Relaxed surfaces of As2Th (P21/m)

Miller indices refer to the conventional cell with roughly a = 4.1 Å, b = 4.1 Å, c = 8.6 Å, beta = 91.0°. A slab's termination, or an adsorbate's site, needn't be the most stable one. Unless it was free, the lattice is the bulk crystal's, which may come from another functional.

A (001) slab (4 As and 2 Th atoms), relaxed in RPBE:
6
Lattice="4.1425 0 0 0 4.1406 0 0 0 21.8677" pbc="T T F"
As 3.111 1.035 7.737
Th 1.039 3.105 8.519
As 1.033 1.035 10.934
As 3.109 3.105 10.934
Th 3.103 1.035 13.348
As 1.031 3.105 14.131

A (001) slab with N added as an adsorbate (8 As, 1 N and 4 Th atoms), relaxed in RPBE with the first 8 atoms held:
13
Lattice="4.1425 4.1406 0 -4.1425 4.1406 0 0 0 21.8677" pbc="T T F"
As -1.031 1.035 6.487
As -1.031 5.176 6.487
Th -3.103 3.105 7.269
Th 1.039 3.105 7.269
As 1.033 1.035 9.684
As -1.033 3.105 9.684
As 1.033 5.176 9.684
As -1.033 7.246 9.684
Th -0.952 1.183 12.109
Th -0.952 5.028 12.109
N 0.15 3.106 12.728
As 0.957 7.246 12.903
As 1.678 3.105 13.796

A (001) slab (8 As and 4 Th atoms), relaxed in RPBE with the first 8 atoms held:
12
Lattice="4.1425 4.1406 0 -4.1425 4.1406 0 0 0 21.8677" pbc="T T F"
As -1.031 1.035 6.487
As -1.031 5.176 6.487
Th -3.103 3.105 7.269
Th 1.039 3.105 7.269
As 1.033 1.035 9.684
As -1.033 3.105 9.684
As 1.033 5.176 9.684
As -1.033 7.246 9.684
Th -1.042 5.176 12.073
Th 3.1 5.175 12.074
As 1.031 3.105 12.864
As 1.027 7.246 12.857
